Relaxed point defects in InGa3As2Sb2 (C2)

Each is one defect in a periodic cell, named by the atoms that it adds and removes. Nearby atoms may have rearranged, and its site needn't be the most stable one. Unless it was free, the lattice is the bulk crystal's, which may come from another functional.

One As vacancy (As11Ga18In6Sb12, charge -3), loosely relaxed in r2SCAN+rVV10:
47
Lattice="-6.685 -8.9747 0.0123 6.685 -8.9747 -0.0123 -5.4223 0 10.6903" pbc="T T T"
In 0.013 -4.657 0.019
In -0.387 -11.123 0.344
As 4.568 -9.013 0.709
As -2.101 -6.089 0.679
Ga -3.524 -10.958 1.041
Ga 2.7 -7.429 1.174
Ga -3.957 -4.531 1.167
Sb 0.643 -8.932 2.005
Sb 0.708 -2.855 2.047
Sb 0.64 -14.868 2.077
Ga -1.195 -12.894 2.349
Ga -1.383 -7.386 2.677
Ga -1.37 -1.374 2.667
Sb -3.251 -14.628 3.067
Sb -3.441 -8.974 3.132
Sb -3.403 -2.95 3.258
Ga 1.253 -10.413 4.127
Ga -5.411 -7.507 4.138
Ga 1.247 -4.46 4.073
As -0.58 -12.004 4.629
As -7.305 -9.027 4.648
As -0.604 -6.048 4.594
In -2.665 -16.442 5.208
In -2.715 -10.586 5.302
In -2.747 -4.695 5.374
As 1.956 -8.945 5.983
As -4.801 -12.039 6.051
As -4.872 -6.123 6.113
Ga -6.715 -10.515 6.59
Ga 0.049 -7.443 6.554
Ga -6.668 -4.472 6.593
Sb -2.046 -14.879 7.434
Sb -2.044 -8.895 7.426
Sb -2.048 -2.991 7.462
Ga -4.003 -1.305 7.967
Ga -4.113 -13.34 8.059
Ga -4.146 -7.444 8.134
Sb -6.232 -14.802 8.622
Sb -6.066 -2.869 8.614
Sb -6.144 -9.14 8.806
Ga -1.501 -10.474 9.496
Ga -8.193 -7.588 9.482
As -3.298 -6.014 9.931
Ga -8.083 -13.087 9.977
As -3.398 -12.003 10.012
As -10.015 -9.142 10.042
In -5.405 -16.594 10.622

One As vacancy (As11Ga18In6Sb12, charge +1), loosely relaxed in r2SCAN+rVV10:
47
Lattice="-6.685 -8.9747 0.0123 6.685 -8.9747 -0.0123 -5.4223 0 10.6903" pbc="T T T"
In -0.009 -16.614 0.018
In -0.641 -11.26 0.289
As 4.59 -9.063 0.724
As -2.067 -6.017 0.693
Ga 2.756 -13.446 1.165
Ga 2.697 -7.524 1.187
Ga -4.269 -10.187 1.274
Sb 0.577 -9.029 1.925
Sb 0.721 -14.888 2.078
Sb 0.646 -2.944 2.081
Ga -1.231 -13.157 2.464
Ga -1.288 -7.328 2.621
Ga -1.37 -1.352 2.726
Sb -3.295 -14.779 3.128
Sb -3.339 -8.834 3.31
Sb -3.387 -2.938 3.289
Ga -5.367 -13.466 4.149
Ga 1.236 -10.426 4.074
Ga -5.455 -7.476 4.195
As -0.583 -12.028 4.585
As -0.55 -6.059 4.61
As -7.289 -9.023 4.688
In -2.674 -16.504 5.29
In -2.688 -10.658 5.346
In -2.701 -4.733 5.335
As 1.91 -8.974 5.973
As -4.785 -12.046 6.083
As -4.817 -6.093 6.136
Ga 0.018 -7.503 6.519
Ga -6.617 -10.452 6.614
Ga -6.636 -4.482 6.554
Sb -1.992 -14.87 7.427
Sb -2.018 -8.914 7.431
Sb -2.037 -2.892 7.368
Ga -4.095 -1.348 7.94
Ga -3.997 -13.297 8.08
Ga -4.064 -7.426 8.108
Sb -6.031 -14.89 8.593
Sb -6.129 -2.879 8.604
Sb -6.063 -9.099 8.843
Ga -8.045 -13.419 9.392
Ga -1.552 -10.489 9.525
Ga -8.05 -7.487 9.48
As -9.984 -8.99 9.888
As -3.227 -6.005 9.98
As -3.488 -11.968 10.066
In -5.377 -4.645 10.628

One As vacancy (As11Ga18In6Sb12, charge -1), relaxed in r2SCAN+rVV10:
47
Lattice="-6.685 -8.9747 0.0123 6.685 -8.9747 -0.0123 -5.4223 0 10.6903" pbc="T T T"
In -0.043 -4.677 0.021
In -0.333 -11.132 0.41
As 4.587 -9.032 0.689
As -2.113 -6.11 0.713
Ga -3.819 -10.942 0.806
Ga 2.757 -7.417 1.179
Ga -3.919 -4.506 1.195
Sb 0.691 -8.917 2.004
Sb 0.751 -14.922 2.106
Sb 0.654 -2.908 2.061
Ga -1.074 -13.01 2.408
Ga -1.355 -7.431 2.671
Ga -1.37 -1.347 2.683
Sb -3.33 -9.164 3.027
Sb -3.212 -14.649 3.091
Sb -3.404 -2.906 3.295
Ga -5.41 -13.469 4.101
Ga -5.344 -7.646 4.075
Ga 1.251 -10.36 4.15
As -0.528 -12.017 4.64
As -0.612 -6.06 4.622
As -7.296 -9.032 4.665
In -2.658 -16.44 5.245
In -2.693 -10.666 5.299
In -2.742 -4.703 5.357
As 1.872 -8.831 6.012
As -4.8 -12.062 6.073
As -4.809 -6.197 6.074
Ga -6.658 -10.481 6.604
Ga -0.047 -7.364 6.641
Ga -6.625 -4.545 6.559
Sb -2.057 -8.912 7.418
Sb -2.094 -2.875 7.383
Sb -2.036 -14.88 7.461
Ga -4.085 -1.249 7.915
Ga -4.098 -13.326 8.097
Ga -4.113 -7.434 8.127
Sb -6.054 -2.909 8.589
Sb -6.296 -14.642 8.769
Sb -6.097 -9.135 8.848
Ga -1.477 -10.505 9.477
Ga -8.151 -7.578 9.484
Ga -8.364 -12.947 9.812
As -3.379 -11.998 10.04
As -10.056 -9.07 9.964
As -3.305 -5.967 9.969
In -5.445 -16.55 10.657

One As vacancy (As11Ga18In6Sb12, charge -2, atomic moments summing to 0.6 μB), loosely relaxed in r2SCAN+rVV10:
47
Lattice="-6.685 -8.9747 0.0123 6.685 -8.9747 -0.0123 -5.4223 0 10.6903" pbc="T T T"
In -0.012 -4.669 0.02
In -0.398 -11.132 0.394
As 4.581 -9.024 0.701
As -2.104 -6.101 0.695
Ga -3.654 -10.926 0.896
Ga 2.732 -7.427 1.178
Ga -3.932 -4.516 1.176
Sb 0.67 -8.928 2.003
Sb 0.7 -2.876 2.044
Sb 0.71 -14.904 2.092
Ga -1.12 -12.979 2.39
Ga -1.363 -7.409 2.675
Ga -1.358 -1.364 2.674
Sb -3.23 -14.643 3.08
Sb -3.378 -9.068 3.087
Sb -3.396 -2.928 3.272
Ga -5.419 -13.444 4.09
Ga 1.258 -10.39 4.135
Ga -5.375 -7.583 4.112
As -0.549 -12.015 4.631
As -0.606 -6.046 4.605
As -7.299 -9.033 4.66
In -2.662 -16.445 5.226
In -2.698 -10.632 5.304
In -2.746 -4.698 5.364
As 1.906 -8.883 5.992
As -4.8 -12.051 6.065
As -4.838 -6.163 6.096
Ga -6.691 -10.503 6.602
Ga -0.004 -7.397 6.598
Ga -6.644 -4.511 6.576
Sb -2.041 -14.879 7.444
Sb -2.051 -8.906 7.422
Sb -2.085 -2.928 7.425
Ga -4.058 -1.269 7.936
Ga -4.104 -13.332 8.082
Ga -4.129 -7.442 8.135
Sb -6.068 -2.89 8.603
Sb -6.267 -14.717 8.693
Sb -6.126 -9.142 8.831
Ga -1.5 -10.49 9.493
Ga -8.176 -7.581 9.479
Ga -8.231 -13.008 9.893
As -3.408 -11.995 10.035
As -10.046 -9.096 9.996
As -3.299 -5.994 9.952
In -5.431 -16.565 10.635

One As vacancy (As11Ga18In6Sb12, charge -4, atomic moments summing to 0.6 μB), relaxed in r2SCAN+rVV10:
47
Lattice="-6.685 -8.9747 0.0123 6.685 -8.9747 -0.0123 -5.4223 0 10.6903" pbc="T T T"
In 0.032 -4.669 0.044
In -0.489 -11.074 0.231
As 4.575 -9.011 0.707
As -2.105 -6.077 0.698
Ga -3.434 -10.929 1.02
Ga 2.703 -13.499 1.16
Ga 2.668 -7.46 1.194
Sb 0.619 -8.964 1.995
Sb 0.596 -14.84 2.08
Sb 0.767 -2.859 2.059
Ga -1.374 -12.902 2.247
Ga -1.342 -1.382 2.648
Ga -1.38 -7.388 2.688
Sb -3.28 -14.73 3.141
Sb -3.431 -8.978 3.151
Sb -3.393 -2.935 3.257
Ga 1.215 -10.451 4.116
Ga -5.408 -7.49 4.11
Ga 1.257 -4.487 4.091
As -0.603 -12.067 4.587
As -7.296 -9.034 4.634
As -0.612 -6.049 4.611
In -2.692 -16.512 5.257
In -2.687 -10.61 5.305
In -2.718 -4.641 5.389
As 1.915 -8.999 5.999
As -4.795 -12.04 6.057
As -4.839 -6.086 6.079
Ga 0.027 -13.43 6.564
Ga -6.706 -10.5 6.575
Ga 0.043 -7.452 6.569
Sb -2.038 -14.868 7.433
Sb -2.047 -8.9 7.433
Sb -2.011 -2.981 7.518
Ga -3.996 -1.314 7.984
Ga -4.1 -13.33 8.069
Ga -4.134 -7.391 8.089
Sb -6.224 -14.792 8.625
Sb -6.053 -2.888 8.634
Sb -6.11 -9.05 8.722
Ga -1.489 -10.487 9.504
Ga -8.176 -7.556 9.472
As -3.284 -6.027 9.938
As -3.41 -11.977 10.021
As -10.003 -9.113 10.037
Ga -8.049 -13.099 10.083
In -5.395 -16.579 10.626

One Sb vacancy (As12Ga18In6Sb11, charge -3), loosely relaxed in r2SCAN+rVV10:
47
Lattice="-6.685 -8.9747 0.0123 6.685 -8.9747 -0.0123 -5.4223 0 10.6903" pbc="T T T"
In -0.001 -16.635 0.035
In 0.077 -4.634 0.039
In -0.054 -10.748 0.053
As -2.081 -6.055 0.627
As 4.64 -9.165 0.738
As -2.118 -12.191 0.834
Ga -3.94 -10.548 1.231
Ga -3.92 -4.516 1.249
Ga 2.891 -7.557 1.523
Sb 0.712 -14.899 2.124
Sb 0.668 -8.967 2.073
Sb 0.759 -3.03 2.215
Ga -1.347 -7.354 2.634
Ga -1.255 -1.393 2.796
Ga -1.392 -13.493 2.917
Sb -3.378 -8.932 3.269
Sb -3.371 -2.923 3.308
In -3.222 -15.189 3.809
Ga 1.293 -10.375 4.246
Ga -5.501 -7.588 4.185
Ga -5.306 -13.658 4.316
As -0.514 -12.011 4.691
As -7.56 -8.844 4.697
As -0.685 -6.071 4.652
In -2.693 -10.68 5.361
In -2.784 -4.689 5.395
As 2.137 -8.75 5.906
As -4.865 -11.984 6.112
As -4.853 -6.129 6.136
Ga -6.734 -10.378 6.497
Ga 0.063 -7.557 6.517
Ga -0.076 -13.535 6.61
Sb -2.219 -15.047 7.04
Sb -2.016 -8.939 7.462
Sb -2.045 -2.929 7.456
Ga -4.058 -1.249 7.879
Ga -4.005 -13.357 8.003
Ga -4.051 -7.384 8.132
Sb -6.083 -14.904 8.605
Sb -6.014 -2.93 8.593
Sb -6.124 -8.948 8.66
Ga -8.211 -7.445 9.332
Ga -1.42 -10.545 9.492
Ga -1.472 -4.557 9.526
As -3.308 -12.081 9.994
As -10.001 -9.071 9.976
As -3.26 -6.148 10.153

One Sb vacancy (As12Ga18In6Sb11, charge +1), relaxed in r2SCAN+rVV10:
47
Lattice="-6.685 -8.9747 0.0123 6.685 -8.9747 -0.0123 -5.4223 0 10.6903" pbc="T T T"
In 0.018 -10.691 -0.001
As -2.102 -6.059 0.594
As -2.145 -12.065 0.733
As 4.626 -9.098 0.763
Ga -3.959 -10.445 1.24
Ga -3.918 -4.507 1.223
Ga 2.877 -7.524 1.554
Sb 0.72 -14.959 2.117
Sb 0.688 -8.926 2.085
Sb 0.725 -2.973 2.09
Ga -1.087 -13.171 2.605
Ga -1.347 -7.336 2.579
Ga -1.3 -1.385 2.75
Sb -3.385 -8.859 3.268
Sb -3.373 -2.94 3.276
Ga 1.235 -10.478 4.153
Ga -5.479 -7.536 4.243
Ga 1.041 -4.372 4.29
In -3.02 -16.181 4.508
As -0.623 -6.113 4.619
As -0.626 -12.058 4.706
As -7.471 -8.919 4.668
In -2.712 -10.594 5.339
In -2.74 -4.675 5.359
As 1.99 -8.937 5.922
As -4.825 -11.948 6.115
As -4.798 -6.104 6.165
Ga 0.054 -7.548 6.55
Ga -6.77 -10.403 6.554
Ga -6.703 -4.578 6.608
Sb -2.178 -14.972 7.141
Sb -2.054 -2.955 7.444
Sb -2.022 -8.916 7.464
Ga -4.04 -1.314 7.924
Ga -4.045 -13.339 8.007
Ga -4.027 -7.371 8.172
Sb -6.078 -14.898 8.602
Sb -6.101 -8.922 8.647
Sb -6.072 -2.891 8.579
Ga -8.218 -7.497 9.346
Ga -1.459 -10.499 9.496
Ga -1.469 -4.555 9.491
As -3.296 -12.075 9.978
As -10.021 -9.073 9.963
As -3.241 -6.115 10.212
In -5.425 -16.64 10.684
In -5.386 -4.649 10.655

One Sb vacancy (As12Ga18In6Sb11, charge -1), loosely relaxed in r2SCAN+rVV10:
47
Lattice="-6.685 -8.9747 0.0123 6.685 -8.9747 -0.0123 -5.4223 0 10.6903" pbc="T T T"
In 0.057 -16.61 0.018
In 0.044 -4.587 0.017
In -0.024 -10.749 0.071
As -2.078 -6.056 0.594
As 4.677 -9.1 0.764
As -2.107 -12.194 0.883
Ga -3.902 -4.51 1.22
Ga -3.952 -10.561 1.26
Ga 2.833 -7.56 1.321
Sb 0.748 -14.899 2.11
Sb 0.683 -8.886 2.111
Sb 0.756 -3.057 2.235
Ga -1.384 -7.32 2.633
Ga -1.266 -1.38 2.811
Ga -1.458 -13.674 2.871
Sb -3.38 -8.925 3.272
Sb -3.361 -2.931 3.283
Ga 1.27 -10.448 4.189
Ga -5.485 -7.556 4.182
In -3.141 -15.499 4.279
Ga -5.286 -13.759 4.282
As -0.706 -6.068 4.648
As -0.597 -12.094 4.653
As -7.556 -8.797 4.681
In -2.692 -10.672 5.359
In -2.782 -4.668 5.394
As 2.089 -8.789 5.866
As -4.86 -11.994 6.054
As -4.851 -6.107 6.134
Ga -6.744 -10.384 6.482
Ga 0.055 -7.535 6.5
Ga -0.049 -13.514 6.595
Sb -2.183 -14.949 7.17
Sb -2.016 -8.906 7.442
Sb -2.037 -2.914 7.444
Ga -4.033 -1.239 7.876
Ga -4.069 -13.298 7.993
Ga -4.057 -7.379 8.113
Sb -6.081 -14.896 8.597
Sb -6.046 -2.858 8.58
Sb -6.097 -8.968 8.66
Ga -8.199 -7.518 9.366
Ga -8.111 -13.479 9.534
Ga -1.454 -10.478 9.475
As -3.292 -12.05 9.99
As -9.998 -9.105 9.984
As -3.262 -6.067 10.111

One Sb vacancy (As12Ga18In6Sb11, charge +2, atomic moments summing to 0.4 μB), relaxed in r2SCAN+rVV10:
47
Lattice="-6.685 -8.9747 0.0123 6.685 -8.9747 -0.0123 -5.4223 0 10.6903" pbc="T T T"
In 0 -10.659 0.013
As -2.122 -6.036 0.625
As -2.154 -12.054 0.73
As 4.684 -9.133 0.717
Ga 2.736 -7.739 1.085
Ga -3.958 -10.433 1.242
Ga -3.946 -4.484 1.217
Sb 0.701 -14.951 2.101
Sb 0.657 -8.912 2.135
Sb 0.726 -2.967 2.084
Ga -1.069 -13.137 2.591
Ga -1.362 -7.288 2.592
Ga -1.315 -1.405 2.744
Sb -3.368 -8.858 3.263
Sb -3.377 -2.944 3.278
Ga 1.252 -10.507 4.168
Ga -5.451 -7.51 4.207
Ga 0.984 -4.315 4.315
As -7.384 -8.965 4.644
As -0.619 -6.103 4.629
As -0.628 -12.05 4.698
In -2.884 -16.381 4.948
In -2.711 -10.587 5.332
In -2.728 -4.663 5.368
As 1.917 -9.001 5.99
As -4.815 -11.942 6.128
As -4.8 -6.09 6.116
Ga -6.748 -10.409 6.575
Ga 0.027 -7.533 6.556
Ga -6.669 -4.551 6.593
Sb -2.12 -14.901 7.275
Sb -2.051 -2.937 7.443
Sb -2.028 -8.921 7.457
Ga -4.058 -13.31 8.038
Ga -4.038 -1.328 7.974
Ga -4.05 -7.377 8.085
Sb -6.077 -14.89 8.587
Sb -6.107 -8.905 8.647
Sb -6.063 -2.907 8.581
Ga -8.2 -7.497 9.404
Ga -1.454 -10.519 9.469
Ga -1.441 -4.528 9.471
As -3.316 -12.043 9.991
As -10.012 -9.064 9.976
As -3.281 -6.069 10.071
In -5.405 -16.613 10.658
In -5.416 -4.645 10.668

One Sb vacancy (As12Ga18In6Sb11, charge -2, atomic moments summing to 0.6 μB), loosely relaxed in r2SCAN+rVV10:
47
Lattice="-6.685 -8.9747 0.0123 6.685 -8.9747 -0.0123 -5.4223 0 10.6903" pbc="T T T"
In 0.02 -16.632 0.032
In 0.06 -4.617 0.037
In -0.031 -10.75 0.057
As -2.079 -6.066 0.605
As 4.642 -9.13 0.751
As -2.109 -12.18 0.854
Ga -3.95 -10.552 1.247
Ga -3.899 -4.519 1.234
Ga 2.866 -7.536 1.465
Sb 0.747 -14.907 2.118
Sb 0.676 -8.934 2.093
Sb 0.741 -3.027 2.225
Ga -1.366 -7.348 2.632
Ga -1.276 -1.369 2.803
Ga -1.368 -13.535 2.88
Sb -3.383 -8.933 3.273
Sb -3.365 -2.93 3.299
In -3.184 -15.247 3.907
Ga 1.287 -10.408 4.222
Ga -5.492 -7.578 4.193
Ga -5.327 -13.687 4.3
As -0.544 -12.04 4.686
As -7.564 -8.811 4.701
As -0.691 -6.086 4.655
In -2.697 -10.679 5.365
In -2.774 -4.683 5.395
As 2.125 -8.778 5.897
As -4.868 -11.991 6.089
As -4.839 -6.126 6.139
Ga -6.745 -10.377 6.495
Ga 0.065 -7.566 6.518
Ga -6.737 -4.566 6.61
Sb -2.203 -15.007 7.076
Sb -2.022 -8.927 7.458
Sb -2.042 -2.929 7.454
Ga -4.059 -1.263 7.877
Ga -4.043 -13.345 7.994
Ga -4.05 -7.376 8.14
Sb -6.088 -14.909 8.607
Sb -6.041 -2.911 8.595
Sb -6.107 -8.957 8.662
Ga -8.212 -7.489 9.337
Ga -8.136 -13.509 9.543
Ga -1.44 -10.518 9.486
As -3.297 -12.079 9.99
As -10.007 -9.095 9.978
As -3.26 -6.108 10.149

One Ga vacancy (As12Ga17In6Sb12, charge -3), relaxed in r2SCAN+rVV10:
47
Lattice="-6.685 -8.9747 0.0123 6.685 -8.9747 -0.0123 -5.4223 0 10.6903" pbc="T T T"
In 0.012 -4.654 0.026
In 0.052 -16.533 0.119
In -0.116 -10.723 0.052
As 4.595 -9.026 0.705
As -2.115 -6.058 0.725
As -2.104 -12.224 0.904
Ga -3.874 -10.533 1.15
Ga 2.608 -13.56 1.23
Ga 2.758 -7.43 1.309
Sb 0.691 -8.928 2.087
Sb 0.698 -2.917 2.101
Sb 0.372 -14.672 2.178
Ga -1.352 -7.378 2.671
Ga -1.354 -1.367 2.671
Sb -3.078 -14.672 3.163
Sb -3.405 -2.919 3.241
Sb -3.395 -8.928 3.255
Ga -5.465 -7.431 4.031
Ga -5.312 -13.557 4.111
Ga 1.167 -10.534 4.192
As -0.603 -12.225 4.437
As -7.302 -9.026 4.637
As -0.589 -6.057 4.616
In -2.761 -16.533 5.223
In -2.589 -10.722 5.29
In -2.718 -4.656 5.316
As -4.783 -12.042 6.033
As 1.881 -9.023 6.039
As -4.826 -6.064 6.049
Ga 0.017 -13.392 6.5
Ga -6.648 -10.471 6.533
Ga 0.012 -7.481 6.556
Sb -2.025 -14.884 7.405
Sb -2.051 -8.927 7.403
Sb -2.043 -2.911 7.398
Ga -4.064 -13.321 8.016
Ga -4.066 -7.337 8.016
Ga -4.064 -1.321 8.016
Sb -6.103 -14.883 8.627
Sb -6.08 -8.929 8.629
Sb -6.085 -2.912 8.633
Ga -8.145 -13.391 9.531
Ga -1.48 -10.471 9.498
Ga -8.142 -7.481 9.476
As -3.344 -12.043 9.999
As -10.011 -9.022 9.993
As -3.303 -6.063 9.983

One In vacancy (As12Ga18In5Sb12, charge -3), relaxed in r2SCAN+rVV10:
47
Lattice="-6.685 -8.9747 0.0123 6.685 -8.9747 -0.0123 -5.4223 0 10.6903" pbc="T T T"
In 0.001 -10.648 -0.001
In 0 -4.65 0
As 4.827 -8.847 0.583
As -2.104 -12.058 0.723
As -2.13 -6.049 0.706
Ga -3.955 -10.42 1.09
Ga 2.585 -13.548 1.226
Ga 2.819 -7.564 1.166
Sb 0.521 -15.135 1.752
Sb 0.675 -8.883 2.081
Sb 0.671 -2.878 2.068
Ga -1.402 -1.275 2.547
Ga -1.237 -13.388 2.641
Ga -1.372 -7.324 2.679
Sb -3.366 -14.877 3.234
Sb -3.41 -8.902 3.239
Sb -3.384 -2.916 3.219
Ga -5.497 -7.399 4.016
Ga 1.255 -10.468 4.144
Ga 1.245 -4.484 4.11
As -0.611 -12.043 4.625
As -7.299 -9.052 4.605
As -0.605 -6.052 4.662
In -2.711 -16.61 5.344
In -2.711 -10.608 5.345
In -2.711 -4.606 5.345
As -4.817 -6.053 6.026
As -4.811 -12.043 6.065
As 1.876 -9.051 6.083
Ga -6.677 -10.469 6.545
Ga -6.666 -4.485 6.578
Ga 0.074 -7.396 6.671
Sb -2.011 -8.901 7.45
Sb -2.056 -14.876 7.453
Sb -2.038 -2.916 7.47
Ga -4.185 -13.387 8.05
Ga -4.05 -7.325 8.009
Ga -4.021 -1.275 8.141
Sb -6.098 -8.883 8.607
Sb -6.092 -2.88 8.621
Sb -5.943 -15.135 8.937
Ga -8.007 -13.549 9.464
Ga -8.242 -7.563 9.522
Ga -1.464 -10.419 9.597
As -3.316 -12.057 9.966
As -3.293 -6.05 9.983
As -10.249 -8.848 10.106

One In vacancy (As12Ga18In5Sb12, charge -2, atomic moments summing to 0.6 μB), relaxed in r2SCAN+rVV10:
47
Lattice="-6.685 -8.9747 0.0123 6.685 -8.9747 -0.0123 -5.4223 0 10.6903" pbc="T T T"
In 0 -10.634 -0.001
In 0 -4.653 -0.001
As 4.847 -8.82 0.568
As -2.124 -12.021 0.709
As -2.112 -6.058 0.726
Ga -3.979 -10.41 1.097
Ga 2.623 -13.534 1.205
Ga 2.816 -7.572 1.151
Sb 0.522 -15.074 1.698
Sb 0.677 -8.878 2.087
Sb 0.667 -2.886 2.073
Ga -1.405 -1.285 2.523
Ga -1.279 -13.371 2.609
Ga -1.359 -7.324 2.72
Sb -3.374 -14.881 3.223
Sb -3.4 -8.914 3.241
Sb -3.386 -2.915 3.223
Ga -5.511 -7.467 3.97
Ga 1.25 -10.47 4.138
Ga 1.245 -4.498 4.121
As -0.603 -12.057 4.612
As -7.323 -9.065 4.593
As -0.587 -6.056 4.729
In -2.711 -16.597 5.344
In -2.711 -10.642 5.344
In -2.711 -4.609 5.344
As -4.834 -6.057 5.959
As -4.819 -12.057 6.077
As 1.901 -9.065 6.095
Ga -6.672 -10.47 6.551
Ga -6.667 -4.498 6.568
Ga 0.089 -7.466 6.719
Sb -2.022 -8.914 7.447
Sb -2.047 -14.881 7.465
Sb -2.036 -2.915 7.465
Ga -4.062 -7.324 7.968
Ga -4.143 -13.371 8.079
Ga -4.017 -1.285 8.166
Sb -6.098 -8.877 8.603
Sb -6.088 -2.886 8.615
Sb -5.944 -15.074 8.991
Ga -8.045 -13.534 9.484
Ga -8.238 -7.571 9.538
Ga -1.442 -10.41 9.591
As -3.298 -12.021 9.979
As -3.31 -6.058 9.963
As -10.269 -8.82 10.12

One interstitial As atom (As13Ga18In6Sb12, charge +1), relaxed in r2SCAN+rVV10:
49
Lattice="-6.685 -8.9747 0.0123 6.685 -8.9747 -0.0123 -5.4223 0 10.6903" pbc="T T T"
In -0.095 -10.746 0.055
In 0.065 -4.663 0.094
As -2.442 -11.963 0.37
As 4.55 -9.09 0.684
As -2.061 -6.054 0.678
Ga -4.165 -10.297 1.033
Ga 2.617 -7.646 1.045
Ga -3.891 -4.5 1.163
Sb 0.854 -15.031 2.064
Sb 0.579 -8.973 2.092
Sb 0.657 -2.904 2.126
As -2.819 -12.652 2.648
Ga -1.403 -7.335 2.652
Ga -1.373 -1.362 2.665
Ga -0.61 -13.269 3.11
Sb -3.687 -15.053 3.151
Sb -3.362 -8.964 3.213
Sb -3.382 -2.924 3.221
Ga 1.417 -10.349 4.19
Ga -5.388 -7.594 4.193
Ga 1.065 -4.559 4.186
As -7.311 -9.051 4.628
As -0.773 -6.092 4.656
As -0.272 -11.919 5.017
In -2.589 -16.46 5.347
In -2.65 -10.748 5.255
In -2.852 -4.672 5.309
As -4.815 -12.066 6.023
As 1.944 -8.857 6.034
As -4.837 -6.158 6.111
Ga -6.688 -10.514 6.528
Ga -0.051 -7.497 6.539
Ga -6.493 -4.5 6.836
Sb -2.156 -2.868 7.299
Sb -1.996 -14.768 7.446
Sb -2.05 -9.008 7.388
Ga -4.099 -13.295 8.007
Ga -4.095 -7.5 8.002
Ga -4.082 -1.223 7.977
Sb -6.178 -14.819 8.527
Sb -6.149 -9.003 8.633
Sb -5.979 -2.855 8.781
Ga -1.658 -4.563 9.237
Ga -8.138 -7.442 9.438
Ga -1.482 -10.526 9.467
As -10.124 -8.817 9.89
As -3.399 -6.145 9.896
As -3.367 -12.057 9.98
In -5.609 -16.509 10.62

One interstitial As atom (As13Ga18In6Sb12, charge +3), relaxed in r2SCAN+rVV10:
49
Lattice="-6.685 -8.9747 0.0123 6.685 -8.9747 -0.0123 -5.4223 0 10.6903" pbc="T T T"
As -2.108 -12.009 0.696
As 4.511 -9.072 0.739
As -2.107 -6.058 0.714
Ga 2.753 -13.449 1.119
Ga -3.965 -10.485 1.19
Ga 2.72 -7.445 1.231
Sb 0.618 -14.935 1.941
Sb 0.658 -8.865 2.036
Sb 0.704 -2.96 2.057
Ga -1.431 -13.301 2.623
Ga -1.183 -1.293 2.628
Ga -1.351 -7.324 2.661
Sb -3.351 -8.916 3.213
Sb -3.326 -2.875 3.242
Sb -3.39 -14.876 3.283
Ga -5.432 -13.45 4.148
Ga 1.257 -10.331 4.118
Ga -5.451 -7.61 4.102
As -5.314 -4.524 4.135
As -0.623 -11.978 4.632
As -0.559 -6.082 4.602
As -7.316 -9.072 4.668
In -2.709 -16.615 5.324
In -2.854 -10.573 5.378
In -2.558 -4.684 5.448
As -4.845 -12.067 6.086
As 1.895 -9.017 6.071
As -4.876 -6.096 6.069
Ga 0.054 -7.456 6.547
Ga -6.643 -10.476 6.567
Ga -0.109 -13.431 6.709
Sb -2.11 -14.923 7.439
Sb -1.965 -8.913 7.407
Sb -2.007 -2.909 7.468
Ga -4.074 -13.322 8.039
Ga -4.043 -1.36 7.995
Ga -3.979 -7.438 8.153
Sb -6.111 -14.862 8.619
Sb -6.114 -8.881 8.594
Sb -6.065 -2.882 8.667
Ga -8.148 -13.462 9.52
Ga -1.474 -10.478 9.488
Ga -8.156 -7.464 9.498
As -3.329 -12.015 9.946
As -9.965 -9.071 9.962
As -3.297 -6.033 10
In -5.489 -16.804 10.508
In -5.423 -10.621 10.67
In -5.434 -4.686 10.684

One interstitial As atom (As13Ga18In6Sb12, charge -1), loosely relaxed in r2SCAN+rVV10:
49
Lattice="-6.685 -8.9747 0.0123 6.685 -8.9747 -0.0123 -5.4223 0 10.6903" pbc="T T T"
As -1.294 -12.912 0.108
In 0.011 -4.712 0.056
As 4.579 -8.994 0.696
As -2.12 -6.097 0.712
Ga 2.707 -13.489 1.143
Ga 2.708 -7.459 1.212
Ga -4.231 -10.378 1.341
As -2.027 -11.162 1.736
Sb 0.674 -8.976 1.987
Sb 0.61 -14.801 2.148
Sb 0.546 -2.971 2.144
Ga -1.377 -7.428 2.633
Ga -1.415 -1.32 2.656
Ga -1.427 -13.21 2.898
Sb -3.422 -2.931 3.177
Sb -3.407 -14.854 3.259
Sb -3.511 -8.782 3.37
Ga 1.219 -10.537 4.107
Ga -5.495 -7.345 4.232
Ga 1.213 -4.513 4.173
As -7.291 -9.017 4.605
As -0.632 -6.108 4.57
As -0.555 -12.058 4.879
In -2.75 -4.691 5.215
In -2.707 -16.604 5.318
In -2.716 -10.624 5.331
As 1.893 -9.093 5.969
As -4.819 -12.036 6.053
As -4.812 -6.003 6.166
Ga 0.02 -7.593 6.422
Ga -6.684 -10.467 6.499
Ga -6.621 -4.465 6.784
Sb -2.122 -2.874 7.222
Sb -2.024 -14.93 7.439
Sb -2.048 -8.925 7.429
Ga -4.058 -13.362 7.972
Ga -4.079 -7.38 8.038
Ga -4.066 -1.314 8
Sb -6.102 -14.971 8.405
Sb -6.142 -8.916 8.562
Sb -6.003 -2.882 8.752
Ga -1.57 -4.548 9.107
Ga -1.386 -10.449 9.478
Ga -8.192 -7.528 9.514
As -3.159 -12.081 9.873
As -3.325 -6.072 9.941
As -10.08 -9.03 10.016
In -5.311 -10.723 10.481
In -5.472 -16.491 10.68
